Relaxed structures from a DFT study of SiH2(NHtBu)2 adsorbed on β-Si3N4(0001) with 6.0 NH2 and 6.0 NH per nm²

They can include metastable forms and reference structures, such as a clean host or a free molecule. Learned potentials proposed many of the starting structures, and made any amorphous part.

A slab (C8H67N71Si46), relaxed in r2SCAN+rVV10 with the first 60 atoms held:
192
Lattice="13.1581 0 0 -6.5791 11.3953 0 0 0 33" pbc="T T F"
H 10.907 0.976 5
H 6.859 1.361 5
H 1.971 1.461 5
H 4.328 4.775 5
H 0.28 5.159 5
H 8.55 5.26 5
H -2.251 8.573 5
H 6.859 8.957 5
H 1.971 9.058 5
H 4.546 1.866 5.36
H -0.657 2.727 5.36
H 9.268 3.005 5.359
H -2.033 5.664 5.36
H 5.922 6.525 5.36
H 2.689 6.803 5.359
H 4.546 9.463 5.36
H -0.657 10.323 5.36
H -3.89 10.602 5.359
N 8.772 0 6.197
Si 10.487 0.212 6.197
Si 7.731 1.379 6.197
Si 1.52 2.207 6.197
N -0.203 2.392 6.197
N 4.609 2.426 6.197
N 8.752 2.779 6.197
N 2.193 3.798 6.197
Si 3.908 4.011 6.197
Si 1.152 5.177 6.197
Si 8.099 6.006 6.197
N -1.97 6.225 6.197
N 6.376 6.191 6.197
N 2.173 6.577 6.197
N -4.386 7.597 6.197
Si -2.672 7.809 6.197
Si 7.731 8.975 6.197
Si 1.52 9.804 6.197
N -0.203 9.989 6.197
N 4.609 10.023 6.197
N -4.406 10.375 6.197
N 4.386 0 7.649
N 10.985 1.02 7.649
N 1.97 1.372 7.649
N 6.782 1.406 7.649
Si 5.059 1.591 7.649
Si -1.152 2.42 7.649
Si 9.251 3.586 7.649
N -2.193 3.799 7.649
N 4.406 4.818 7.649
N 0.203 5.205 7.649
N 8.549 5.171 7.649
Si -1.52 5.389 7.649
Si 5.427 6.218 7.649
Si 2.672 7.384 7.649
N 4.386 7.597 7.649
N -2.173 8.617 7.649
N 1.97 8.969 7.649
N 6.782 9.003 7.649
Si 5.059 9.188 7.649
Si -1.152 10.017 7.649
Si -3.908 11.183 7.649
N 8.771 0 9.13
Si 10.491 0.202 9.104
Si 7.737 1.391 9.108
Si 1.505 2.209 9.102
N -0.22 2.39 9.095
N 4.621 2.412 9.098
N 8.759 2.792 9.093
N 2.194 3.799 9.131
Si 3.916 3.997 9.103
Si 1.16 5.19 9.102
Si 8.084 6.006 9.1
N -1.961 6.212 9.094
N 6.359 6.191 9.095
N 2.182 6.592 9.097
N -4.387 7.596 9.127
Si -2.667 7.795 9.098
Si 7.739 8.986 9.101
Si 1.507 9.805 9.104
N -0.219 9.989 9.093
N 4.616 10.01 9.095
N -4.4 10.389 9.095
Si -1.17 10.006 10.546
N 4.384 0.002 10.649
N 10.988 0.999 10.558
N 1.953 1.378 10.556
N 6.801 1.421 10.569
Si 5.083 1.587 10.562
Si -1.165 2.403 10.558
Si 9.248 3.603 10.551
N -2.19 3.797 10.646
N 4.413 4.798 10.558
N 0.218 5.22 10.557
N 8.533 5.177 10.552
Si -1.502 5.383 10.554
Si 5.414 6.207 10.555
Si 2.664 7.404 10.559
N -2.175 8.601 10.551
N 1.947 8.975 10.563
N 6.796 9.013 10.555
Si 5.077 9.185 10.553
Si -3.913 11.201 10.554
N 4.385 7.599 10.654
N -0.155 2.417 11.937
N 4.563 2.446 11.948
N 8.756 2.729 11.928
N -2.018 6.249 11.934
N 6.422 6.219 11.935
N 2.185 6.514 11.941
N -0.165 10.012 11.923
N 4.578 10.062 11.933
N -4.407 10.324 11.938
Si 10.476 0.235 12.033
Si 7.733 1.369 12.045
Si 1.537 2.208 12.02
Si 3.901 4.021 12.021
Si 1.145 5.156 12.02
Si 8.115 6.007 12.015
Si -2.684 7.819 12.011
Si 7.724 8.961 12.018
Si 1.527 9.812 12.033
N 2.196 3.796 12.186
N 8.77 7.598 12.183
N 2.196 11.391 12.188
H 4.115 1.816 12.613
H 9.496 2.715 12.628
H -0.503 3.082 12.627
H -2.434 5.616 12.616
H 2.961 6.433 12.601
H 6.073 6.88 12.627
H -3.654 10.289 12.624
H -0.561 10.599 12.65
H 4.325 9.424 12.678
N 10.917 1.128 13.431
N 2.105 1.377 13.429
N 4.34 4.931 13.427
N 0.142 5.089 13.428
N 8.674 5.175 13.418
N -2.225 8.709 13.425
N 6.731 8.907 13.439
N 6.854 1.417 13.515
H 1.789 7.964 13.456
N 1.856 8.973 13.502
H 1.785 0.429 13.572
H 11.887 1.339 13.602
H 6.004 1.952 13.587
H 8.348 4.232 13.574
H 5.324 5.109 13.567
H -0.524 5.838 13.558
H -1.231 8.819 13.582
H 6.157 9.716 13.632
H 2.636 9.261 14.076
H 6.914 0.66 14.183
H 10.383 0.982 14.279
H 2.052 1.916 14.282
H 3.906 4.601 14.279
H 0.64 4.889 14.284
H 8.662 5.717 14.271
H -2.688 8.399 14.268
H 7.233 8.623 14.27
H -1.726 10.819 14.927
H 10.322 3.485 15.162
H 0.775 9.873 15.23
H 8.403 1.824 15.531
H 3.249 10.326 15.658
H 5.233 0.922 15.794
C -1.609 11.264 15.918
H 8.902 4.081 16.04
H -1.039 8.551 16.03
N 0.746 10.539 16
N 9.015 1.409 16.224
H 11.721 1.634 16.166
C 9.906 3.664 16.156
H -2.578 11.213 16.423
Si 2.282 11.116 16.481
H 10.525 4.408 16.662
C -0.531 10.54 16.733
C 9.843 2.373 16.965
C -0.956 9.089 16.978
C 11.259 1.815 17.139
H -1.924 9.04 17.484
H -0.214 8.576 17.592
H 11.245 0.875 17.695
H -1.275 2.521 17.692
H 6.581 0.879 17.922
H 2.643 10.852 17.901
C -0.363 11.255 18.071
H 8.227 3.073 18.227
C 9.23 2.657 18.342
H -1.324 11.312 18.586
H 0.34 10.729 18.718
H 9.153 1.738 18.925
H 9.838 3.37 18.905

A slab (C8H67N71Si46), relaxed in r2SCAN+rVV10 with the first 60 atoms held:
192
Lattice="13.1581 0 0 -6.5791 11.3953 0 0 0 33" pbc="T T F"
H 10.907 0.976 5
H 6.859 1.361 5
H 1.971 1.461 5
H 4.328 4.775 5
H 0.28 5.159 5
H 8.55 5.26 5
H -2.251 8.573 5
H 6.859 8.957 5
H 1.971 9.058 5
H 4.546 1.866 5.36
H -0.657 2.727 5.36
H 9.268 3.005 5.359
H -2.033 5.664 5.36
H 5.922 6.525 5.36
H 2.689 6.803 5.359
H 4.546 9.463 5.36
H -0.657 10.323 5.36
H -3.89 10.602 5.359
N 8.772 0 6.197
Si 10.487 0.212 6.197
Si 7.731 1.379 6.197
Si 1.52 2.207 6.197
N -0.203 2.392 6.197
N 4.609 2.426 6.197
N 8.752 2.779 6.197
N 2.193 3.798 6.197
Si 3.908 4.011 6.197
Si 1.152 5.177 6.197
Si 8.099 6.006 6.197
N -1.97 6.225 6.197
N 6.376 6.191 6.197
N 2.173 6.577 6.197
N -4.386 7.597 6.197
Si -2.672 7.809 6.197
Si 7.731 8.975 6.197
Si 1.52 9.804 6.197
N -0.203 9.989 6.197
N 4.609 10.023 6.197
N -4.406 10.375 6.197
N 4.386 0 7.649
N 10.985 1.02 7.649
N 1.97 1.372 7.649
N 6.782 1.406 7.649
Si 5.059 1.591 7.649
Si -1.152 2.42 7.649
Si 9.251 3.586 7.649
N -2.193 3.799 7.649
N 4.406 4.818 7.649
N 0.203 5.205 7.649
N 8.549 5.171 7.649
Si -1.52 5.389 7.649
Si 5.427 6.218 7.649
Si 2.672 7.384 7.649
N 4.386 7.597 7.649
N -2.173 8.617 7.649
N 1.97 8.969 7.649
N 6.782 9.003 7.649
Si 5.059 9.188 7.649
Si -1.152 10.017 7.649
Si -3.908 11.183 7.649
N 8.772 0.001 9.133
Si 10.494 0.2 9.103
Si 7.738 1.391 9.102
Si 1.505 2.208 9.101
N -0.219 2.393 9.093
N 4.617 2.413 9.094
N 8.759 2.793 9.095
N 2.193 3.799 9.133
Si 3.915 3.999 9.103
Si 1.159 5.189 9.102
Si 8.085 6.006 9.103
N -1.961 6.212 9.095
N 6.36 6.19 9.095
N 2.182 6.59 9.094
N -4.386 7.597 9.132
Si -2.665 7.798 9.102
Si 7.737 8.987 9.103
Si 1.506 9.805 9.103
N -0.219 9.99 9.094
N 4.618 10.009 9.096
N -4.399 10.389 9.094
N 4.384 0.001 10.647
N 10.994 1.001 10.556
N 1.949 1.376 10.555
N 6.795 1.422 10.558
Si 5.074 1.586 10.554
Si -1.165 2.411 10.553
Si 9.246 3.603 10.557
N -2.193 3.801 10.646
N 4.415 4.798 10.559
N 0.217 5.22 10.557
N 8.53 5.175 10.558
Si -1.503 5.387 10.557
Si 5.418 6.206 10.558
Si 2.668 7.401 10.555
N 4.387 7.596 10.647
N -2.167 8.6 10.557
N 1.952 8.973 10.557
N 6.795 9.018 10.559
Si 5.075 9.183 10.558
Si -1.163 10.007 10.555
Si -3.913 11.198 10.555
N -0.157 2.434 11.932
N 4.553 2.445 11.938
N 8.76 2.724 11.94
N 6.423 6.221 11.94
N -2.016 6.252 11.939
N 2.184 6.516 11.934
N -0.155 10.031 11.932
N 4.557 10.044 11.94
N -4.402 10.32 11.938
Si 10.482 0.226 12.022
Si 7.729 1.362 12.017
Si 1.533 2.212 12.014
Si 3.898 4.023 12.021
Si 1.146 5.161 12.02
Si 8.118 6.009 12.022
Si -2.679 7.825 12.021
Si 7.724 8.96 12.022
Si 1.54 9.807 12.022
N 8.777 0.002 12.189
N 2.194 3.797 12.187
N -4.384 7.599 12.186
H 4.114 1.809 12.603
H 9.522 2.674 12.616
H -0.495 3.115 12.611
H -2.429 5.62 12.623
H 2.94 6.473 12.617
H 6.082 6.896 12.624
H 4.134 9.414 12.622
H -3.642 10.273 12.616
H -0.5 10.698 12.62
N 10.949 1.134 13.415
N 6.721 1.321 13.431
N 2.08 1.365 13.418
N 4.345 4.917 13.433
N 0.148 5.098 13.43
N 8.68 5.177 13.428
N -2.231 8.73 13.426
N 6.726 8.898 13.433
N 2.076 8.96 13.424
H 1.754 0.417 13.539
H 11.931 1.353 13.503
H 6.05 2.077 13.484
H 1.773 7.996 13.483
H 8.376 4.223 13.562
H 5.326 5.123 13.558
H -0.514 5.848 13.568
H -1.245 8.908 13.557
H 6.055 9.643 13.56
H 10.564 0.806 14.289
H 7.258 1.273 14.289
H 2.011 1.891 14.279
H 3.929 4.574 14.288
H 0.645 4.884 14.283
H 8.625 5.71 14.285
H -2.647 8.396 14.285
H 7.225 8.699 14.289
H 1.874 9.441 14.297
H 4.372 1.543 14.962
H -3.38 10.713 15.222
H 8.86 0.373 15.258
H -0.731 11.175 15.277
H 3.932 9.855 15.45
C 4.42 1.645 16.048
H -0.59 8.266 16.203
C 8.888 0.485 16.345
H 5.314 2.216 16.31
C -3.376 10.87 16.303
N -0.904 10.98 16.259
H 3.542 2.208 16.375
H 1.9 8.643 16.381
N 1.517 9.57 16.517
C 3.908 9.979 16.536
H 9.684 1.186 16.609
H -4.294 11.393 16.585
C 4.45 0.268 16.714
H 7.932 0.903 16.666
H -3.378 9.891 16.792
H 4.708 10.662 16.828
Si -0.173 9.549 16.852
H 4.112 9.006 16.993
C 2.551 10.515 16.989
C 4.473 0.456 18.23
H -0.542 9.45 18.289
H 5.385 0.974 18.535
H 3.615 1.056 18.538
C 2.525 10.652 18.514
H -2.154 10.901 18.759
H 1.557 11.03 18.851
H 3.296 11.346 18.857
H 2.695 9.684 18.989

A slab (C8H67N71Si46), relaxed in r2SCAN+rVV10 with the first 60 atoms held:
192
Lattice="13.1581 0 0 -6.5791 11.3953 0 0 0 33" pbc="T T F"
H 10.907 0.976 5
H 6.859 1.361 5
H 1.971 1.461 5
H 4.328 4.775 5
H 0.28 5.159 5
H 8.55 5.26 5
H -2.251 8.573 5
H 6.859 8.957 5
H 1.971 9.058 5
H 4.546 1.866 5.36
H -0.657 2.727 5.36
H 9.268 3.005 5.359
H -2.033 5.664 5.36
H 5.922 6.525 5.36
H 2.689 6.803 5.359
H 4.546 9.463 5.36
H -0.657 10.323 5.36
H -3.89 10.602 5.359
N 8.772 0 6.197
Si 10.487 0.212 6.197
Si 7.731 1.379 6.197
Si 1.52 2.207 6.197
N -0.203 2.392 6.197
N 4.609 2.426 6.197
N 8.752 2.779 6.197
N 2.193 3.798 6.197
Si 3.908 4.011 6.197
Si 1.152 5.177 6.197
Si 8.099 6.006 6.197
N -1.97 6.225 6.197
N 6.376 6.191 6.197
N 2.173 6.577 6.197
N -4.386 7.597 6.197
Si -2.672 7.809 6.197
Si 7.731 8.975 6.197
Si 1.52 9.804 6.197
N -0.203 9.989 6.197
N 4.609 10.023 6.197
N -4.406 10.375 6.197
N 4.386 0 7.649
N 10.985 1.02 7.649
N 1.97 1.372 7.649
N 6.782 1.406 7.649
Si 5.059 1.591 7.649
Si -1.152 2.42 7.649
Si 9.251 3.586 7.649
N -2.193 3.799 7.649
N 4.406 4.818 7.649
N 0.203 5.205 7.649
N 8.549 5.171 7.649
Si -1.52 5.389 7.649
Si 5.427 6.218 7.649
Si 2.672 7.384 7.649
N 4.386 7.597 7.649
N -2.173 8.617 7.649
N 1.97 8.969 7.649
N 6.782 9.003 7.649
Si 5.059 9.188 7.649
Si -1.152 10.017 7.649
Si -3.908 11.183 7.649
N 8.774 0.001 9.129
Si 10.494 0.201 9.102
Si 7.739 1.391 9.101
Si 1.506 2.208 9.103
N -0.219 2.392 9.095
N 4.619 2.414 9.094
N 8.76 2.793 9.095
N 2.193 3.798 9.129
Si 3.914 3.999 9.105
Si 1.159 5.186 9.1
Si 8.083 6.006 9.103
N -1.963 6.211 9.095
N 6.358 6.189 9.098
N 2.181 6.589 9.095
N -4.387 7.596 9.131
Si -2.666 7.797 9.102
Si 7.739 8.988 9.102
Si 1.506 9.807 9.1
N -0.219 9.988 9.095
N 4.617 10.01 9.095
N -4.399 10.39 9.095
Si 2.668 7.404 10.548
N 10.991 1.002 10.557
N 1.95 1.379 10.558
N 6.797 1.415 10.554
Si 5.077 1.584 10.552
Si -1.16 2.409 10.559
Si 9.248 3.602 10.556
N -2.192 3.799 10.649
N 4.409 4.798 10.564
N 0.216 5.218 10.553
N 8.528 5.173 10.558
Si -1.504 5.386 10.556
Si 5.414 6.201 10.561
N -2.169 8.598 10.557
N 1.956 8.978 10.554
N 6.795 9.014 10.556
Si 5.077 9.183 10.556
Si -1.166 10.004 10.556
Si -3.914 11.202 10.558
N -2.194 11.394 10.647
N 4.386 7.596 10.653
N -0.156 2.419 11.942
N 4.57 2.449 11.93
N 8.756 2.722 11.936
N 6.42 6.221 11.945
N -2.02 6.25 11.937
N 2.161 6.53 11.928
N -0.159 10.014 11.938
N 4.563 10.049 11.938
N -4.407 10.32 11.936
Si 10.477 0.227 12.018
Si 7.726 1.361 12.017
Si 1.54 2.208 12.03
Si 3.897 4.012 12.034
Si 1.14 5.159 12.017
Si 8.116 6.005 12.022
Si -2.683 7.824 12.021
Si 7.724 8.959 12.019
Si 1.535 9.806 12.017
N 2.191 3.804 12.18
N 8.77 7.595 12.185
N 2.194 11.392 12.185
H 4.161 1.816 12.617
H 9.509 2.683 12.622
H -0.5 3.085 12.633
H -2.435 5.617 12.62
H 6.097 6.921 12.614
H 4.163 9.414 12.627
H -3.656 10.287 12.625
H -0.499 10.69 12.621
H 2.841 6.634 12.669
N 10.918 1.125 13.428
N 6.721 1.303 13.422
N 2.115 1.383 13.42
N 0.144 5.112 13.425
N 8.677 5.171 13.429
N -2.245 8.726 13.43
N 6.72 8.888 13.428
N 2.078 8.969 13.437
H 6.066 2.063 13.546
N 4.417 4.707 13.526
H 5.348 5.104 13.532
H -0.533 5.855 13.532
H 1.816 0.435 13.588
H 11.898 1.326 13.565
H 8.361 4.222 13.565
H 1.653 8.071 13.622
H -1.267 8.936 13.567
H 6.072 9.65 13.568
H 3.781 5.293 14.048
H 10.483 0.8 14.28
H 7.207 1.094 14.284
H 2.208 1.915 14.276
H 0.663 4.96 14.28
H 8.616 5.706 14.284
H -2.68 8.41 14.285
H 7.223 8.676 14.279
H 2.054 9.546 14.268
H 4.516 0.901 15.007
H 3.731 3.324 15.236
H 0.329 2.897 15.253
H 2.134 5.178 15.663
H 5.996 2.863 15.843
H -0.959 1.861 15.854
H 3.203 0.333 16.041
C 4.208 0.76 16.045
C -0.016 2.338 16.126
N 3.335 3.046 16.136
H -0.861 4.951 16.13
H 0.722 1.566 16.35
H 4.888 0.038 16.505
H -2.198 3.919 16.648
C 4.221 2.081 16.817
Si 2.429 4.314 16.85
C 5.647 2.643 16.856
C -1.241 4.348 16.956
H 6.341 1.933 17.314
C -0.235 3.251 17.327
H 5.674 3.573 17.429
N 1.045 3.844 17.741
H -1.419 5.008 17.809
H 3.157 5.148 17.852
H 2.706 1.456 18.238
C 3.729 1.834 18.24
H 11.413 1.986 18.244
C -0.78 2.43 18.497
H 0.965 4.306 18.637
H 4.373 1.1 18.729
H -0.084 1.631 18.758
H 3.751 2.749 18.836
H -0.922 3.062 19.378

A slab (C8H67N71Si46), relaxed in r2SCAN+rVV10 with the first 60 atoms held:
192
Lattice="13.1581 0 0 -6.5791 11.3953 0 0 0 33" pbc="T T F"
H 10.907 0.976 5
H 6.859 1.361 5
H 1.971 1.461 5
H 4.328 4.775 5
H 0.28 5.159 5
H 8.55 5.26 5
H -2.251 8.573 5
H 6.859 8.957 5
H 1.971 9.058 5
H 4.546 1.866 5.36
H -0.657 2.727 5.36
H 9.268 3.005 5.359
H -2.033 5.664 5.36
H 5.922 6.525 5.36
H 2.689 6.803 5.359
H 4.546 9.463 5.36
H -0.657 10.323 5.36
H -3.89 10.602 5.359
N 8.772 0 6.197
Si 10.487 0.212 6.197
Si 7.731 1.379 6.197
Si 1.52 2.207 6.197
N -0.203 2.392 6.197
N 4.609 2.426 6.197
N 8.752 2.779 6.197
N 2.193 3.798 6.197
Si 3.908 4.011 6.197
Si 1.152 5.177 6.197
Si 8.099 6.006 6.197
N -1.97 6.225 6.197
N 6.376 6.191 6.197
N 2.173 6.577 6.197
N -4.386 7.597 6.197
Si -2.672 7.809 6.197
Si 7.731 8.975 6.197
Si 1.52 9.804 6.197
N -0.203 9.989 6.197
N 4.609 10.023 6.197
N -4.406 10.375 6.197
N 4.386 0 7.649
N 10.985 1.02 7.649
N 1.97 1.372 7.649
N 6.782 1.406 7.649
Si 5.059 1.591 7.649
Si -1.152 2.42 7.649
Si 9.251 3.586 7.649
N -2.193 3.799 7.649
N 4.406 4.818 7.649
N 0.203 5.205 7.649
N 8.549 5.171 7.649
Si -1.52 5.389 7.649
Si 5.427 6.218 7.649
Si 2.672 7.384 7.649
N 4.386 7.597 7.649
N -2.173 8.617 7.649
N 1.97 8.969 7.649
N 6.782 9.003 7.649
Si 5.059 9.188 7.649
Si -1.152 10.017 7.649
Si -3.908 11.183 7.649
N 8.772 0.001 9.131
Si 10.493 0.2 9.102
Si 7.738 1.391 9.102
Si 1.505 2.208 9.101
N -0.219 2.393 9.094
N 4.617 2.412 9.095
N 8.758 2.793 9.095
N 2.193 3.798 9.132
Si 3.914 3.999 9.103
Si 1.159 5.189 9.102
Si 8.085 6.006 9.103
N -1.962 6.212 9.095
N 6.36 6.189 9.095
N 2.182 6.589 9.094
N -4.386 7.597 9.132
Si -2.665 7.798 9.103
Si 7.738 8.987 9.102
Si 1.506 9.805 9.101
N -0.219 9.989 9.095
N 4.618 10.01 9.095
N -4.398 10.389 9.095
N 10.989 1.004 10.555
N 1.95 1.375 10.554
N 6.795 1.419 10.558
Si 5.075 1.586 10.556
Si -1.167 2.411 10.554
Si 9.244 3.603 10.558
N 10.962 3.801 10.648
N 4.413 4.799 10.559
N 0.215 5.218 10.557
N 8.53 5.176 10.558
Si -1.504 5.387 10.557
Si 5.417 6.206 10.558
Si 2.669 7.399 10.555
N 4.388 7.597 10.649
N -2.167 8.599 10.558
N 1.956 8.973 10.551
N 6.796 9.017 10.558
Si 5.076 9.184 10.557
Si -1.161 10.003 10.557
Si -3.912 11.198 10.556
N -2.192 11.394 10.652
N -0.162 2.426 11.935
N 4.556 2.447 11.938
N 8.752 2.725 11.94
N 6.423 6.219 11.941
N -2.015 6.252 11.94
N 2.177 6.519 11.934
N -0.15 10.012 11.937
N 4.567 10.051 11.939
N -4.402 10.32 11.938
Si 10.48 0.228 12.019
Si 7.726 1.359 12.018
Si 1.53 2.212 12.012
Si 3.896 4.024 12.022
Si 1.144 5.161 12.02
Si 8.117 6.009 12.023
Si -2.68 7.825 12.022
Si 7.724 8.96 12.022
Si 1.546 9.802 12.016
N 8.775 -0.001 12.183
N 2.192 3.797 12.184
N -4.384 7.598 12.187
H 4.124 1.811 12.608
H 9.511 2.679 12.62
H -0.501 3.102 12.618
H -2.428 5.619 12.624
H 2.928 6.483 12.622
H 6.08 6.893 12.625
H 4.143 9.419 12.62
H -3.644 10.276 12.618
H -0.49 10.688 12.62
N 10.914 1.133 13.426
N 6.718 1.296 13.428
N 2.075 1.365 13.418
N 4.34 4.918 13.432
N 0.147 5.094 13.43
N 8.68 5.177 13.429
N -2.234 8.73 13.431
N 6.727 8.894 13.432
N 2.124 8.965 13.41
H 1.735 0.419 13.528
H 6.058 2.057 13.527
H 1.793 8.02 13.547
H 11.892 1.338 13.568
H 8.369 4.226 13.566
H 5.32 5.124 13.563
H -0.515 5.845 13.566
H -1.248 8.897 13.575
H 6.054 9.636 13.564
H 10.474 0.806 14.275
H 7.227 1.155 14.292
H 1.984 1.887 14.278
H 3.915 4.587 14.287
H 0.65 4.89 14.283
H 8.624 5.712 14.284
H -2.676 8.417 14.285
H 7.222 8.685 14.287
H 2.049 9.496 14.266
H 4.266 1.745 15.002
H -1.04 11.098 15.14
H -3.56 10.915 15.225
H 0.425 9.092 15.718
H 2.054 11.233 15.734
C 4.343 1.798 16.09
N -1.062 11.061 16.154
H 3.058 9.899 16.34
C -3.513 11.045 16.308
H 10.225 0.174 16.424
H 5.261 2.33 16.35
H 3.491 2.373 16.464
C 2.761 10.935 16.515
H 2.176 0.197 16.634
C 4.355 0.391 16.689
H -3.527 10.057 16.774
Si -0.189 9.777 16.883
H 7.551 1.439 17.349
H -1.052 8.83 17.643
C 2.149 11.103 17.905
H 9.154 1.846 17.995
N 1.005 10.193 18.044
C 8.301 1.169 18.094
C 4.461 0.486 18.209
H 5.369 1.013 18.504
H 3.6 1.027 18.607
H -2.11 10.891 18.669
H 3.52 9.7 18.822
H 4.057 11.39 18.903
H 0.75 10.05 19.011
C 3.189 10.73 18.96
H 7.866 1.314 19.086
H 2.765 10.822 19.964
